Relaxed point defects in YScO4 (Cm)

Each is one defect in a periodic cell, named by the atoms that it adds and removes. Nearby atoms may have rearranged, and its site needn't be the most stable one. Unless it was free, the lattice is the bulk crystal's, which may come from another functional.

O in place of one Sc atom (O53Sc12Y13, charge -4, atomic moments summing to 0.9 μB), loosely relaxed in r2SCAN:
78
Lattice="6.6865 7.1166 -0.0173 7.2988 -3.5583 -5.931 -2.731 8.8957 -5.905" pbc="T T T"
O 9.971 10.609 -11.32
O 4.164 5.325 -9.61
O 8.097 7.652 -9.586
O 4.493 8.911 -9.55
O 11.198 8.882 -9.588
O 7.878 10.72 -9.528
Sc 9.966 7.075 -9.222
Sc 9.989 10.66 -9.162
Sc 3.295 7.077 -9.141
Sc 6.652 8.932 -9.122
Sc 6.668 12.467 -9.116
O 5.96 -0.005 -7.892
O 9.363 5.339 -7.874
O 6 7.285 -7.881
O 2.617 8.897 -7.907
O 5.98 10.701 -7.906
O 5.948 14.226 -7.888
O 5.995 3.371 -7.843
O 2.576 5.336 -7.822
O 9.351 8.968 -7.791
O 8 1.732 -7.294
O 4.633 3.499 -7.318
O 11.304 3.534 -7.328
O 4.646 7.139 -7.328
O 11.292 7.129 -7.333
O 1.269 8.899 -7.324
O 7.988 8.958 -7.254
O 4.632 10.666 -7.324
O 1.23 5.39 -7.228
O 8.157 5.341 -7.061
Y 7.287 3.557 -5.965
Y 3.982 5.293 -5.957
Y 7.272 7.128 -5.977
Y 7.23 0.003 -5.918
Y 10.592 1.729 -5.911
Y 3.926 1.785 -5.888
Y 13.879 3.565 -5.911
Y 10.535 5.336 -5.935
Y 3.924 8.868 -5.92
Y 7.271 10.71 -5.902
Y 3.929 12.462 -5.935
Y 0.592 7.206 -5.768
Y 0.564 10.58 -5.759
O -0.767 8.887 -5.586
O 2.806 10.696 -5.458
O 5.977 -1.718 -5.39
O 9.326 0 -5.38
O 6.089 5.336 -5.358
O 2.837 7.015 -5.432
O 6.067 8.914 -5.368
O 6.013 12.448 -5.376
O 6.046 1.799 -5.329
O 9.408 3.507 -5.336
O 2.717 3.567 -5.315
O 9.402 7.161 -5.308
O 1.627 8.911 -4.452
O 3.933 1.789 -3.602
O 0.594 3.532 -3.617
O 7.281 3.555 -3.64
O 3.977 5.297 -3.635
O 10.572 5.334 -3.636
O 0.77 6.67 -3.64
O 7.273 7.115 -3.645
O 4.051 8.88 -3.633
Sc 2.671 7.178 -3.293
Sc 2.682 0.01 -3.17
Sc 6.044 1.763 -3.218
Sc 2.709 3.574 -3.191
Sc -0.66 5.317 -3.203
Sc 6.046 5.331 -3.239
Sc 6.07 8.89 -3.237
O 1.996 1.804 -1.954
O 5.354 3.539 -2
O 5.353 7.094 -1.994
O 2.064 5.275 -1.91
O 0.631 1.801 -1.405
O 4.016 3.496 -1.384
O 7.312 5.335 -1.448
